Relaxed structures: P-6m2 TaN(10-10) on I41/amd Mo2N(001)

2 cells of TaN(10-10) on 1 of Mo2N(001), with [1-21-3] along [100]; the film is strained by +4.5% and +2.7% in the plane and −1.2% along its normal. The learned potential PET-MAD placed the film on the substrate, for up to three pairs of terminations. DFT then relaxed up to 6 Å on each side of the interface, with the rest of the substrate held and the rest of the film rigid, and the same atoms of each slab alone.

The interface (12 Mo, 16 N and 10 Ta atoms), relaxed in r2SCAN+rVV10:
38
Lattice="4.2552 0 0 0 4.2552 0 0 0 35.84" pbc="T T F"
N 4.229 2.052 6.551
Mo 2.103 2.256 6.846
Mo 4.241 4.224 6.894
Mo 2.103 0.007 8.603
Mo 4.226 2.08 8.721
N 2.089 2.107 8.843
Mo 4.222 0.022 10.648
N 2.078 0.001 10.729
Mo 2.145 2.131 10.913
Mo 4.249 2.127 12.521
N 0.004 4.254 12.749
Mo 2.133 4.247 12.823
N 0 2.122 14.544
Mo 2.129 2.13 14.732
Mo 0.011 4.25 14.855
Mo 2.139 4.252 16.584
Mo 0.015 2.12 16.68
N 2.143 2.124 16.858
N 0.013 2.126 18.717
N 2.14 4.252 18.682
Ta 2.14 2.125 19.297
Ta 0.012 4.253 19.292
N 1.082 1.066 20.992
N 3.198 3.185 20.992
Ta 3.204 1.062 21.826
Ta 1.077 3.189 21.826
N 0.013 2.126 23.485
N 2.14 4.253 23.485
Ta 2.139 2.126 24.321
Ta 0.011 4.254 24.321
N 1.072 1.062 25.983
N 3.199 3.19 25.983
Ta 3.202 1.064 26.831
Ta 1.074 3.192 26.831
N 2.137 0.002 28.517
N 0.009 2.13 28.517
Ta 0.011 0.003 29.257
Ta 2.139 2.131 29.257

The strained slab of P-6m2 TaN(10-10) alone (10 N and 10 Ta atoms), relaxed in r2SCAN+rVV10:
20
Lattice="4.2552 0 0 0 4.2552 0 0 0 24" pbc="T T F"
N 2.138 0.002 6.729
N 0.011 2.13 6.729
Ta 0.011 0.003 7.296
Ta 2.139 2.131 7.296
N 1.074 1.065 9.046
N 3.202 3.193 9.046
Ta 3.202 1.066 9.86
Ta 1.074 3.193 9.86
N 2.138 0.002 11.532
N 0.011 2.129 11.532
Ta 0.009 0.002 12.368
Ta 2.137 2.13 12.368
N 1.07 1.066 14.03
N 3.197 3.193 14.03
Ta 3.2 1.068 14.878
Ta 1.072 3.195 14.878
N 2.135 0.005 16.564
N 0.007 2.133 16.564
Ta 0.009 0.007 17.304
Ta 2.137 2.135 17.304
